Relaxed point defects in SiGe2O6 (P42/mnm)

Each is one defect in a periodic cell, named by the atoms that it adds and removes. Nearby atoms may have rearranged, and its site needn't be the most stable one. Unless it was free, the lattice is the bulk crystal's, which may come from another functional.

One interstitial Ge atom (Ge21O60Si10, charge +2), loosely relaxed in r2SCAN:
91
Lattice="0 4.3353 8.4087 8.6705 -4.3353 0 4.3353 8.6705 0" pbc="T T T"
O 7.417 3.039 0
O 11.714 3.049 0.005
O 12.103 5.257 1.121
O 5.252 7.755 1.115
Ge 6.363 -2.137 1.298
O 5.147 -0.778 1.339
O 9.49 -0.841 1.317
O 3.513 0.846 1.306
O 7.819 0.784 1.331
Ge 2.256 2.246 1.338
O 9.516 3.51 1.316
O 5.208 3.563 1.339
O 7.875 5.13 1.342
O 3.54 5.19 1.328
Ge 6.664 6.489 1.293
Ge 10.772 2.103 1.354
Ge 6.513 2.174 1.387
O 7.449 -1.531 2.833
Ge 8.68 0.02 2.78
Ge 4.312 0.068 2.789
O 5.661 1.381 2.845
O 1.484 1.489 2.848
O 3.056 3.049 2.849
O 7.361 2.97 2.845
Ge 4.347 4.332 2.793
Ge 8.712 4.282 2.795
Ge 12.756 5.409 2.803
O 5.578 5.88 2.834
O 7.333 7.343 2.848
Ge 4.609 7.613 2.803
O 9.972 1.304 2.856
O 10.022 5.681 2.852
O 2.875 7.2 2.863
O 9.565 7.827 4.149
O 7.743 0.839 4.159
O 3.457 0.905 4.202
Si 10.781 2.111 4.228
Si 2.249 2.243 4.213
Si 6.509 2.175 4.175
O 0.875 3.444 4.185
O 9.568 3.444 4.209
O 5.278 3.511 4.171
O 3.482 5.246 4.202
O 7.794 5.189 4.152
Si 6.657 6.477 4.286
Si 10.701 6.538 4.287
O 11.991 5.323 4.431
O 5.368 7.69 4.435
O 10.002 1.321 5.535
O 5.67 1.375 5.51
O 3.03 3.028 5.53
O 7.348 2.973 5.505
O 2.99 7.326 5.523
O 5.692 10.038 5.497
Ge 8.639 -0.008 5.57
Ge 8.659 4.312 5.61
Ge 4.386 4.365 5.592
O 5.784 5.624 5.559
O 9.905 5.726 5.582
O 7.464 7.278 5.574
O 11.575 7.397 5.554
Ge 4.346 8.675 5.65
Ge 8.698 8.701 5.602
O 7.845 0.834 7.026
Ge 6.508 2.177 6.969
O 0.815 3.507 7.013
O 5.193 3.544 7.046
O 3.54 5.193 7.042
Ge 2.175 6.505 6.991
Ge 6.534 6.502 7.02
Ge 10.838 6.516 7.018
O 7.826 9.478 7.04
Ge 6.506 10.847 6.964
O 9.487 3.488 7.059
O 7.837 5.131 7.072
O 5.194 7.853 7.075
O 9.516 7.872 7.07
O 3.538 9.526 7.083
Si 8.674 0.004 8.332
O 3.134 3.056 8.334
O 9.875 9.984 8.344
O 7.34 3.08 8.377
Si 8.642 4.306 8.386
Si 4.359 4.379 8.365
O 1.316 5.628 8.397
O 5.62 5.645 8.407
O 9.932 5.589 8.382
O 3.091 7.432 8.37
Si 4.386 8.704 8.402
Si 8.668 8.652 8.373
O 5.69 9.93 8.375

One interstitial Ge atom (Ge21O60Si10, charge +3, atomic moments summing to 0.8 μB), loosely relaxed in r2SCAN:
91
Lattice="0 4.3353 8.4087 8.6705 -4.3353 0 4.3353 8.6705 0" pbc="T T T"
O 7.416 3.039 -0.001
O 11.725 3.046 0.008
O 12.1 5.211 1.176
O 5.26 7.808 1.174
Ge 6.332 -2.132 1.295
O 9.482 -0.861 1.334
O 5.14 -0.771 1.336
O 7.829 0.787 1.331
O 3.514 0.85 1.306
Ge 10.767 2.113 1.344
Ge 2.257 2.235 1.33
O 9.515 3.506 1.315
O 5.199 3.56 1.337
O 7.883 5.124 1.341
O 3.544 5.206 1.344
Ge 6.694 6.488 1.292
Ge 6.514 2.174 1.386
O 7.432 -1.51 2.832
Ge 8.695 0.049 2.783
Ge 4.317 0.074 2.79
O 1.487 1.401 2.849
O 5.665 1.38 2.846
O 3.024 3.027 2.85
O 7.358 2.97 2.846
Ge 4.33 4.301 2.792
Ge 8.708 4.275 2.796
Ge 12.755 5.531 2.794
O 5.593 5.859 2.834
O 7.347 7.334 2.848
Ge 4.607 7.489 2.793
O 10.001 1.323 2.857
O 11.54 2.949 2.861
O 10.013 5.686 2.851
O 7.754 0.841 4.164
O 3.458 0.906 4.204
Si 10.78 2.126 4.238
Si 2.248 2.227 4.225
Si 6.509 2.175 4.177
O 0.866 3.422 4.17
O 9.566 3.441 4.211
O 5.267 3.509 4.172
O 7.799 5.186 4.159
O 3.489 5.267 4.182
O 9.561 7.829 4.155
Si 6.679 6.478 4.283
Si 10.68 6.537 4.284
O 11.998 5.267 4.371
O 5.364 7.753 4.37
O 10.008 1.313 5.534
O 5.673 1.371 5.51
O 3.023 3.036 5.528
O 7.344 2.973 5.506
O 5.763 5.663 5.542
O 2.997 7.329 5.524
O 11.594 7.362 5.54
O 5.686 10.04 5.503
Ge 8.641 -0.016 5.573
Ge 8.657 4.305 5.615
Ge 4.383 4.374 5.589
O 9.922 5.706 5.577
O 7.45 7.293 5.57
Ge 8.699 8.706 5.606
Ge 4.348 8.676 5.654
O 7.84 0.826 7.032
Ge 6.506 2.179 6.967
O 0.818 3.506 7.023
O 5.196 3.552 7.043
O 3.539 5.2 7.04
Ge 2.173 6.506 6.991
Ge 6.534 6.503 7.019
Ge 10.84 6.511 7.016
O 7.827 9.481 7.044
Ge 6.51 10.85 6.968
O 9.483 3.48 7.063
O 7.831 5.126 7.071
O 5.2 7.864 7.073
O 9.518 7.864 7.066
O 3.54 9.529 7.078
Si 8.676 0.007 8.33
O 3.128 3.07 8.335
O 9.884 9.972 8.343
O 7.346 3.055 8.391
Si 8.641 4.299 8.389
Si 4.361 4.389 8.36
O 1.304 5.626 8.398
O 5.621 5.648 8.406
O 9.939 5.579 8.382
O 3.084 7.439 8.371
Si 8.668 8.643 8.371
Si 4.386 8.711 8.403
O 5.681 9.958 8.391

O in place of one Si atom (Ge20O61Si9, charge -2), loosely relaxed in r2SCAN:
90
Lattice="0 4.3353 8.4087 8.6705 -4.3353 0 4.3353 8.6705 0" pbc="T T T"
O 7.323 -1.236 0.009
Si 4.311 -0.004 0
Si 8.654 -0.017 0.006
O 9.908 1.201 0.004
O 5.623 1.266 0.002
O 7.384 3.039 0.002
Si 8.665 4.344 0.004
O 9.454 -0.881 1.336
O 5.15 -0.819 1.345
O 3.543 0.836 1.35
O 5.175 3.491 1.337
O 9.46 3.511 1.348
O 3.533 5.133 1.345
O 7.834 5.166 1.34
Ge 6.469 -2.152 1.428
O 7.837 0.808 1.354
Ge 2.197 2.187 1.403
Ge 6.506 2.154 1.402
Ge 10.851 2.172 1.366
Ge 6.466 6.543 1.402
O 5.216 7.784 1.442
O 12.007 5.159 1.508
Ge 4.368 8.606 2.738
Ge 4.341 -0.024 2.822
Ge 8.664 -0.01 2.822
O 1.37 1.338 2.849
O 10.011 1.321 2.846
Ge 4.363 4.334 2.798
Ge 8.657 4.343 2.804
O 7.288 -1.308 2.896
O 5.699 1.321 2.876
O 3.014 2.99 2.861
O 7.331 2.974 2.872
O 5.726 5.623 2.893
O 9.963 5.711 2.908
O 2.971 7.296 2.875
O 7.378 7.288 2.898
O 3.467 0.872 4.195
O 7.815 0.875 4.241
Si 2.181 2.145 4.188
Si 6.523 2.145 4.212
Si 10.831 2.154 4.182
O 0.904 3.423 4.172
O 5.227 3.431 4.195
O 9.544 3.437 4.2
O 3.458 5.21 4.194
O 7.79 5.206 4.223
O 12.138 5.21 4.188
Si 6.51 6.489 4.207
Si 10.85 6.488 4.227
O 5.228 7.752 4.209
O 9.559 7.786 4.236
O 5.672 1.349 5.545
O 10.04 1.343 5.53
O 3.041 2.956 5.504
O 7.299 3.018 5.533
O 5.688 5.657 5.543
O 2.999 7.338 5.513
O 7.327 7.312 5.549
O 11.652 7.31 5.546
O 5.729 9.96 5.503
Ge 8.739 -0.089 5.647
Ge 4.333 4.322 5.582
Ge 8.675 4.324 5.604
O 10.024 5.654 5.567
Ge 4.359 8.677 5.573
Ge 8.663 8.666 5.616
O 7.792 0.891 6.964
Ge 6.457 2.214 7.01
O 0.888 3.437 6.956
O 3.55 5.178 7.047
Ge 2.218 6.535 6.974
Ge 6.499 6.492 7.011
Ge 10.853 6.495 7.048
O 3.533 9.467 7.048
Ge 6.475 10.868 6.998
O 5.143 3.522 7.064
O 9.461 3.457 7.07
O 7.837 5.141 7.065
O 5.168 7.828 7.057
O 9.462 7.839 7.073
O 7.837 9.499 7.069
O 8.526 0.924 8.348
O 3.083 3.046 8.405
O 1.502 5.573 8.371
O 11.638 7.308 8.406
O 3.082 7.418 8.402
Si 4.368 8.691 8.398
O 5.648 9.918 8.404
O 9.935 9.971 8.407

O in place of one Si atom (Ge20O61Si9, charge -4), loosely relaxed in r2SCAN:
90
Lattice="0 4.3353 8.4087 8.6705 -4.3353 0 4.3353 8.6705 0" pbc="T T T"
O 7.955 -2.971 1.012
O 5.159 -0.785 1.324
O 9.474 -0.814 1.327
O 3.542 0.818 1.331
O 7.839 0.835 1.343
Ge 2.135 2.142 1.335
O 5.196 3.5 1.331
O 9.46 3.49 1.331
O 3.545 5.124 1.335
O 7.841 5.151 1.327
Ge 6.481 -2.057 1.368
Ge 6.523 2.166 1.382
Ge 10.897 2.195 1.369
Ge 6.499 6.516 1.383
O 5.306 7.791 1.421
O 11.756 4.572 1.747
Ge 4.335 -0.003 2.804
Ge 8.679 -0.001 2.823
O 1.331 1.336 2.844
O 5.694 1.341 2.847
O 10.008 1.324 2.844
O 2.989 2.966 2.821
O 7.347 2.993 2.849
Ge 4.343 4.313 2.79
Ge 8.705 4.352 2.784
Ge 4.459 8.517 2.772
O 7.295 -1.287 2.903
O 5.721 5.623 2.886
O 9.948 5.782 2.866
O 3.074 7.111 2.945
O 7.402 7.27 2.888
O 3.438 0.865 4.166
O 7.8 0.896 4.2
Si 2.146 2.164 4.168
Si 6.537 2.151 4.187
O 0.894 3.444 4.192
O 5.242 3.428 4.162
O 9.597 3.46 4.172
O 3.453 5.131 4.221
O 7.813 5.204 4.195
O 12.134 5.184 4.207
Si 2.177 6.435 4.206
Si 6.542 6.464 4.195
Si 10.874 6.488 4.203
O 5.27 7.734 4.237
O 9.566 7.816 4.217
O 5.632 1.393 5.495
O 10.03 1.351 5.52
O 3.054 2.92 5.484
O 7.309 3.047 5.487
O 5.714 5.641 5.527
O 10.022 5.674 5.534
O 3.019 7.292 5.537
O 7.35 7.31 5.526
O 11.658 7.298 5.525
O 5.716 9.954 5.488
Ge 4.364 4.272 5.586
Ge 8.693 4.324 5.585
Ge 4.336 8.667 5.581
Ge 8.674 8.695 5.591
Ge 8.674 -0.014 5.72
O 7.774 0.881 6.929
O 0.909 3.446 6.947
Ge 6.564 2.134 6.988
O 5.173 3.488 7.046
O 9.494 3.52 7.042
O 3.568 5.145 7.027
O 7.884 5.216 7.023
Ge 2.185 6.489 7.013
Ge 6.517 6.498 6.99
Ge 10.854 6.502 7.025
O 5.193 7.834 7.04
O 3.533 9.459 7.043
O 7.826 9.488 7.048
Ge 6.465 10.869 6.976
O 9.479 7.861 7.051
O 7.297 3.25 8.312
O 3.114 3.015 8.382
Si 4.319 4.323 8.376
Si 8.664 4.349 8.389
O 5.629 5.616 8.386
O 9.915 5.572 8.405
O 1.42 5.654 8.355
O 11.682 7.273 8.371
O 3.127 7.425 8.392
O 7.396 7.391 8.391
Si 4.364 8.673 8.389
Si 8.688 8.694 8.389
O 5.653 9.906 8.39
O 9.909 9.994 8.402

O in place of one Si atom (Ge20O61Si9, charge -6), loosely relaxed in r2SCAN:
90
Lattice="0 4.3353 8.4087 8.6705 -4.3353 0 4.3353 8.6705 0" pbc="T T T"
O 3.081 -1.322 0.01
O 7.408 -1.266 0.039
O 5.632 1.271 0.016
O 3.119 3.059 0.005
O 7.374 3.051 0.031
Si 8.675 4.382 0.025
O 5.626 5.568 0
O 9.873 5.671 0.047
Si 8.688 0.031 0.065
O 1.393 1.294 0.103
O 9.846 1.332 0.071
O 11.703 2.897 0.066
O 5.19 3.491 1.341
Ge 6.527 -2.223 1.427
O 5.192 -0.84 1.364
O 9.496 -0.796 1.393
O 3.579 0.797 1.364
O 7.819 0.808 1.409
Ge 6.507 2.149 1.412
Ge 2.21 2.174 1.371
Ge 10.836 2.163 1.401
O 9.46 3.532 1.386
O 3.528 5.111 1.364
O 7.816 5.151 1.37
O 12.085 5.191 1.444
Ge 6.468 6.522 1.408
O 5.216 7.737 1.465
Ge 4.342 8.664 2.672
Ge 4.351 -0.035 2.826
Ge 4.371 4.319 2.793
O 7.275 -1.322 2.918
Ge 8.671 -0.036 2.905
O 1.377 1.326 2.857
O 5.68 1.337 2.874
O 10.031 1.314 2.873
O 3.008 2.981 2.866
O 7.311 2.992 2.881
Ge 8.659 4.336 2.852
O 5.771 5.596 2.894
O 9.952 5.699 2.935
O 2.967 7.3 2.887
O 7.389 7.276 2.908
O 3.429 0.852 4.187
O 7.776 0.909 4.248
Si 2.121 2.164 4.189
Si 6.471 2.172 4.224
O 0.861 3.375 4.2
O 5.197 3.432 4.169
O 9.529 3.387 4.249
O 12.109 5.151 4.176
O 3.608 5.251 4.16
Si 2.243 6.433 4.204
Si 6.505 6.494 4.218
Si 10.851 6.456 4.244
O 5.212 7.736 4.203
O 7.808 5.218 4.251
O 9.569 7.803 4.255
O 1.687 5.374 5.373
O 5.553 1.45 5.49
O 3.029 2.936 5.505
O 7.151 3.156 5.497
O 11.72 7.176 5.503
O 5.696 9.943 5.516
Ge 4.349 4.289 5.63
O 5.701 5.658 5.559
O 9.988 5.678 5.571
O 2.952 7.299 5.569
O 7.321 7.328 5.551
Ge 4.303 8.63 5.577
Ge 8.672 8.721 5.626
Ge 8.681 4.283 5.666
Ge 8.611 0.137 5.872
O 8.714 1.851 6.547
O 7.139 0.313 6.91
Ge 6.761 2.033 7.014
O 0.866 3.47 6.998
Ge 1.902 6.383 6.986
Ge 6.508 6.498 7.021
Ge 10.876 6.588 7.047
Ge 6.422 10.884 6.996
O 5.196 3.486 7.094
O 3.547 5.131 7.084
O 7.813 5.152 7.106
O 5.177 7.827 7.057
O 9.366 7.795 7.093
O 3.515 9.458 7.059
O 7.804 9.5 7.085
O 9.657 3.763 7.166
Si 4.342 4.288 8.401
Si 4.317 8.651 8.393

O in place of one Si atom (Ge20O61Si9, charge -1, atomic moments summing to 0.9 μB), loosely relaxed in r2SCAN:
90
Lattice="0 4.3353 8.4087 8.6705 -4.3353 0 4.3353 8.6705 0" pbc="T T T"
O 7.324 -1.237 0.009
Si 8.654 -0.017 0.005
O 9.927 1.215 0.004
O 5.626 1.272 0.002
O 7.391 3.042 0.001
O 11.644 3.003 0.005
Si 8.671 4.34 0.004
O 9.46 -0.874 1.334
O 5.143 -0.82 1.342
O 3.54 0.839 1.347
O 5.177 3.497 1.339
O 9.477 3.504 1.342
O 3.533 5.144 1.338
O 7.845 5.158 1.342
Ge 6.466 -2.15 1.426
O 7.845 0.812 1.35
Ge 10.837 2.148 1.392
Ge 2.197 2.191 1.399
Ge 6.51 2.156 1.401
Ge 6.485 6.517 1.403
O 5.188 7.766 1.423
O 12.003 5.152 1.507
Ge 4.343 -0.013 2.818
Ge 8.658 -0.015 2.82
O 1.366 1.328 2.84
Ge 4.36 4.331 2.802
Ge 8.665 4.335 2.81
Ge 4.349 8.622 2.754
O 7.288 -1.311 2.893
O 5.7 1.325 2.874
O 10.009 1.315 2.859
O 3.009 2.99 2.86
O 7.337 2.973 2.87
O 5.718 5.631 2.888
O 9.963 5.706 2.903
O 2.975 7.293 2.874
O 7.359 7.302 2.885
O 3.465 0.874 4.196
O 7.812 0.872 4.238
Si 2.18 2.144 4.187
Si 6.522 2.148 4.211
O 0.899 3.416 4.174
O 5.227 3.432 4.197
O 9.549 3.433 4.204
O 3.457 5.21 4.194
O 7.79 5.209 4.218
O 12.133 5.213 4.197
Si 2.162 6.484 4.192
Si 6.51 6.49 4.208
Si 10.846 6.487 4.22
O 5.228 7.758 4.202
O 9.556 7.783 4.23
O 5.675 1.346 5.547
O 10.04 1.333 5.541
O 3.027 2.964 5.511
O 7.301 3.016 5.535
O 5.689 5.664 5.543
O 3.001 7.337 5.516
O 7.332 7.315 5.548
O 11.651 7.312 5.549
O 5.723 9.964 5.507
Ge 8.733 -0.079 5.634
Ge 4.335 4.327 5.583
Ge 8.671 4.321 5.604
O 10.021 5.652 5.557
Ge 4.359 8.675 5.576
Ge 8.67 8.666 5.613
O 7.798 0.89 6.968
Ge 6.455 2.22 7.01
O 0.856 3.413 6.973
O 3.549 5.18 7.048
Ge 2.221 6.539 6.977
Ge 6.504 6.493 7.011
Ge 10.846 6.475 7.027
Ge 6.489 10.852 6.994
O 5.137 3.522 7.066
O 9.468 3.465 7.073
O 7.844 5.146 7.068
O 5.17 7.835 7.057
O 9.486 7.835 7.081
O 3.535 9.48 7.059
O 7.847 9.492 7.069
O 8.53 0.927 8.336
O 3.065 3.053 8.405
Si 4.316 4.342 8.408
O 1.503 5.567 8.367
O 3.084 7.42 8.402
Si 4.369 8.68 8.4
O 5.648 9.921 8.404
O 9.937 9.968 8.406

O in place of one Si atom (Ge20O61Si9, charge -3, atomic moments summing to 0.9 μB), loosely relaxed in r2SCAN:
90
Lattice="0 4.3353 8.4087 8.6705 -4.3353 0 4.3353 8.6705 0" pbc="T T T"
Si 4.311 -0.007 0.014
Si 8.662 -0.028 0.004
O 9.891 1.207 0.011
O 1.504 1.34 0.003
O 5.622 1.28 0.005
O 7.4 3.04 0.004
O 11.627 2.951 0.007
O 3.143 3.128 0.004
Si 8.678 4.349 0.009
O 5.184 -0.843 1.339
O 9.465 -0.847 1.349
O 7.817 0.805 1.344
O 5.21 3.519 1.347
O 7.833 5.17 1.34
Ge 6.529 -2.202 1.441
O 3.576 0.819 1.368
Ge 2.201 2.177 1.387
Ge 6.51 2.164 1.404
Ge 10.848 2.171 1.391
O 9.468 3.522 1.359
O 3.545 5.155 1.36
Ge 6.463 6.552 1.407
O 5.219 7.781 1.464
O 12.028 5.191 1.65
Ge 4.364 8.633 2.739
Ge 4.366 -0.042 2.819
Ge 8.656 -0.011 2.803
Ge 4.366 4.34 2.802
Ge 8.664 4.359 2.814
O 7.28 -1.29 2.919
O 1.398 1.336 2.864
O 5.7 1.335 2.877
O 9.998 1.328 2.856
O 3.036 2.985 2.851
O 7.343 2.978 2.875
O 5.73 5.626 2.902
O 9.93 5.735 2.937
O 2.971 7.28 2.903
O 7.392 7.278 2.903
O 0.919 3.42 4.144
O 3.475 0.859 4.188
O 7.811 0.874 4.221
Si 2.2 2.13 4.177
Si 6.524 2.149 4.207
Si 10.828 2.157 4.204
O 5.24 3.449 4.196
O 9.546 3.447 4.211
O 3.452 5.204 4.201
O 7.776 5.2 4.233
O 12.13 5.202 4.234
Si 6.505 6.498 4.208
Si 10.858 6.475 4.233
O 5.229 7.755 4.218
O 9.57 7.797 4.248
O 10.027 1.345 5.539
O 5.631 1.382 5.523
O 3.06 2.944 5.496
O 7.3 3.016 5.531
O 5.685 5.668 5.547
O 3.002 7.318 5.546
O 11.654 7.291 5.54
O 5.747 9.952 5.497
Ge 8.761 -0.115 5.592
Ge 4.33 4.329 5.584
Ge 8.672 4.326 5.613
O 10.005 5.668 5.577
O 7.337 7.311 5.551
Ge 4.362 8.671 5.585
Ge 8.666 8.671 5.616
O 7.658 0.82 6.794
O 0.902 3.426 6.907
Ge 6.428 2.23 7.004
O 3.561 5.165 7.049
Ge 2.212 6.515 7.028
Ge 6.504 6.498 7.014
Ge 10.848 6.481 7.05
Ge 6.481 10.867 6.991
O 5.146 3.529 7.07
O 9.471 3.484 7.062
O 7.822 5.14 7.068
O 5.2 7.85 7.058
O 9.472 7.849 7.073
O 3.545 9.482 7.05
O 7.841 9.501 7.075
O 8.218 0.736 8.039
O 3.081 3.051 8.405
O 7.353 3.069 8.402
Si 4.368 8.701 8.405
O 5.642 9.936 8.403
O 9.946 9.961 8.406

O in place of one Si atom (Ge20O61Si9, charge -5, atomic moments summing to 0.9 μB), loosely relaxed in r2SCAN:
90
Lattice="0 4.3353 8.4087 8.6705 -4.3353 0 4.3353 8.6705 0" pbc="T T T"
O 3.091 -1.315 0.009
O 7.365 -1.244 0.041
Si 4.352 -0.047 0.006
Si 8.665 -0.019 0.046
O 5.637 1.267 0.013
O 9.867 1.252 0.039
O 7.388 3.043 0.021
Si 8.668 4.373 0.021
O 5.632 5.578 0.001
O 1.425 1.309 0.058
O 11.696 2.853 0.059
O 9.851 5.685 0.052
O 5.196 3.493 1.342
Ge 6.534 -2.215 1.429
O 5.193 -0.834 1.37
O 9.486 -0.817 1.388
O 3.581 0.807 1.366
O 7.832 0.81 1.398
Ge 6.515 2.148 1.41
Ge 10.828 2.141 1.4
Ge 2.194 2.16 1.382
O 9.467 3.521 1.369
O 3.527 5.101 1.363
O 7.81 5.145 1.366
O 12.092 5.199 1.429
Ge 6.468 6.534 1.41
O 5.23 7.765 1.451
Ge 4.337 8.665 2.664
Ge 4.356 -0.029 2.828
Ge 4.36 4.324 2.797
Ge 8.665 4.34 2.832
O 7.287 -1.318 2.924
Ge 8.669 -0.025 2.894
O 1.365 1.346 2.869
O 5.691 1.339 2.878
O 10.021 1.323 2.884
O 3.003 2.984 2.863
O 7.328 2.987 2.875
O 5.745 5.613 2.896
O 9.958 5.702 2.927
O 2.975 7.294 2.881
O 7.391 7.282 2.903
O 3.441 0.862 4.192
Si 2.135 2.177 4.194
Si 6.491 2.18 4.218
O 0.878 3.428 4.229
O 5.202 3.435 4.167
O 9.541 3.415 4.236
O 3.542 5.223 4.184
O 7.805 5.232 4.228
O 12.115 5.163 4.176
Si 2.231 6.474 4.212
Si 6.503 6.504 4.208
Si 10.855 6.457 4.237
O 5.23 7.753 4.193
O 7.778 0.902 4.261
O 9.573 7.801 4.256
O 5.579 1.44 5.5
O 3.036 2.95 5.511
O 7.177 3.156 5.481
O 1.572 5.558 5.462
O 11.705 7.185 5.518
O 5.707 9.962 5.514
Ge 4.364 4.291 5.616
Ge 8.66 4.316 5.631
O 5.7 5.662 5.55
O 9.993 5.666 5.571
O 3.014 7.318 5.558
O 7.33 7.321 5.551
Ge 4.341 8.649 5.565
Ge 8.666 8.706 5.622
Ge 8.594 0.057 5.835
O 8.476 1.679 6.714
O 7.128 0.289 6.993
Ge 6.641 2.057 7.016
O 0.877 3.476 6.997
Ge 2.107 6.43 7.029
Ge 6.512 6.495 7.019
O 3.53 9.449 7.049
Ge 6.436 10.892 7.001
O 5.195 3.487 7.085
O 9.579 3.621 7.093
O 3.574 5.137 7.076
O 7.825 5.148 7.093
Ge 10.866 6.512 7.055
O 5.197 7.835 7.057
O 9.406 7.809 7.088
O 7.809 9.495 7.079
O 3.129 7.406 8.407
Si 4.347 8.664 8.394

O in place of one Si atom (Ge20O61Si9, charge +1, atomic moments summing to 0.9 μB), loosely relaxed in r2SCAN:
90
Lattice="0 4.3353 8.4087 8.6705 -4.3353 0 4.3353 8.6705 0" pbc="T T T"
O 3.08 -1.293 0.001
Si 4.305 0.023 0.007
O 5.609 1.299 0.001
O 1.309 1.386 0.016
O 7.399 3.043 0.003
O 3.105 3.111 0.002
O 5.159 -0.805 1.328
O 9.501 -0.799 1.319
O 3.519 0.833 1.341
O 7.842 0.82 1.321
O 5.178 3.545 1.343
O 9.516 3.514 1.338
O 7.843 5.139 1.337
O 3.52 5.21 1.337
Ge 6.454 -2.148 1.399
Ge 2.204 2.201 1.395
Ge 6.491 2.177 1.4
Ge 6.52 6.521 1.41
O 5.228 7.806 1.437
Ge 10.794 2.131 1.471
O 12.076 5.208 1.475
Ge 4.34 -0.006 2.81
Ge 8.652 -0.012 2.786
O 1.372 1.355 2.849
Ge 8.66 4.334 2.813
Ge 4.355 4.356 2.807
Ge 4.381 8.659 2.775
O 7.312 -1.334 2.853
O 5.682 1.344 2.869
O 9.985 1.333 2.896
O 3.025 3.003 2.858
O 7.341 2.967 2.872
O 5.701 5.669 2.883
O 9.968 5.701 2.874
O 2.983 7.316 2.872
O 7.385 7.293 2.891
O 0.91 3.43 4.146
O 3.465 0.881 4.201
O 7.786 0.852 4.218
Si 2.193 2.15 4.185
Si 6.503 2.15 4.209
Si 10.833 2.182 4.226
O 9.548 3.446 4.205
O 5.238 3.459 4.216
O 3.441 5.229 4.202
O 7.761 5.185 4.221
O 12.13 5.213 4.183
Si 6.508 6.506 4.212
Si 10.845 6.488 4.179
O 5.234 7.785 4.213
O 9.578 7.795 4.208
Ge 8.749 -0.065 5.545
O 3.027 2.978 5.523
O 9.992 5.652 5.499
O 7.341 7.311 5.549
O 11.668 7.297 5.518
O 5.712 9.998 5.52
O 5.669 1.345 5.556
O 9.998 1.368 5.554
O 7.342 2.932 5.579
Ge 8.65 4.308 5.604
Ge 4.32 4.365 5.59
O 5.674 5.688 5.553
O 2.996 7.341 5.55
Ge 4.355 8.687 5.587
Ge 8.67 8.651 5.597
O 0.949 3.497 6.91
Ge 10.785 6.449 6.924
O 7.728 0.672 7.043
Ge 6.386 2.24 7.021
Ge 2.198 6.529 7.023
Ge 6.495 6.514 7.014
Ge 6.532 10.82 7.005
O 9.506 3.532 7.08
O 5.131 3.555 7.07
O 3.502 5.173 7.073
O 7.847 5.152 7.075
O 9.5 7.833 7.06
O 5.177 7.881 7.065
O 3.521 9.53 7.055
O 7.851 9.475 7.068
O 12.495 8.576 8.17
O 11.699 7.434 8.325
O 7.378 3.018 8.388
Si 8.647 4.316 8.401
O 9.991 5.663 8.408
Si 4.352 8.704 8.403
Si 8.658 8.651 8.407
O 5.617 9.982 8.406
O 9.934 9.95 8.401

O in place of one Ge atom (Ge19O61Si10, charge +2), loosely relaxed in r2SCAN:
90
Lattice="0 4.3353 8.4087 8.6705 -4.3353 0 4.3353 8.6705 0" pbc="T T T"
O 7.389 -1.28 0.002
Si 8.673 -0.001 0.002
O 1.276 1.296 0.011
O 5.622 1.285 0.011
O 7.41 3.04 0.007
O 3.053 3.061 0.027
Si 4.331 4.339 0.01
Si 8.66 4.341 0.001
Si 4.363 8.657 0.032
O 12.127 5.213 1.226
O 5.174 7.819 1.231
O 5.157 -0.806 1.346
O 9.503 -0.797 1.343
O 3.505 0.833 1.324
O 7.85 0.831 1.344
Ge 10.814 2.161 1.34
O 5.169 3.539 1.343
O 9.514 3.527 1.337
O 3.51 5.195 1.338
O 7.83 5.158 1.338
Ge 6.473 -2.15 1.398
Ge 2.15 2.161 1.44
Ge 6.497 2.18 1.406
Ge 6.478 6.549 1.397
Ge 4.296 0.034 2.791
Ge 8.657 -0.004 2.801
Ge 8.652 4.334 2.8
Ge 4.34 4.366 2.81
O 7.311 -1.358 2.879
O 1.367 1.408 2.894
O 5.666 1.359 2.868
O 10.066 1.408 2.869
O 3.036 3.038 2.87
O 7.331 2.99 2.869
O 5.674 5.702 2.871
O 9.991 5.693 2.87
O 7.347 7.318 2.866
O 2.977 7.392 2.918
O 3.819 8.61 3.042
O 12.092 5.035 4.132
O 3.44 0.899 4.211
O 7.786 0.887 4.195
Si 2.17 2.182 4.179
Si 6.496 2.179 4.202
O 0.904 3.494 4.191
O 5.23 3.475 4.209
O 9.557 3.454 4.214
O 7.782 5.212 4.208
O 3.449 5.258 4.22
Si 6.525 6.488 4.207
Si 10.7 6.613 4.172
O 9.518 7.835 4.2
Si 10.803 2.157 4.284
O 5.333 7.729 4.324
O 5.67 1.354 5.537
O 2.993 2.996 5.536
O 7.331 2.983 5.543
O 10.011 5.682 5.502
O 11.681 7.266 5.476
O 5.654 10.037 5.53
Ge 8.66 0 5.6
O 10 1.352 5.574
Ge 4.333 4.337 5.611
Ge 8.667 4.322 5.607
O 5.701 5.653 5.564
O 3.003 7.322 5.564
O 7.365 7.309 5.561
Ge 4.431 8.605 5.624
Ge 8.656 8.702 5.62
Ge 6.507 2.158 7.006
O 0.818 3.519 7.045
Ge 2.178 6.512 7.043
Ge 6.52 6.486 7.025
Ge 10.85 6.486 6.97
O 3.521 9.471 7.04
Ge 6.491 10.859 7.002
O 7.831 0.803 7.063
O 5.172 3.518 7.074
O 9.503 3.516 7.076
O 7.847 5.145 7.073
O 3.512 5.164 7.078
O 5.187 7.834 7.112
O 9.511 7.856 7.059
O 7.825 9.495 7.075
O 3.079 3.045 8.394
Si 4.338 4.336 8.406
O 9.946 5.618 8.376
O 11.723 7.372 8.386
O 5.615 9.951 8.399
O 9.921 9.973 8.4
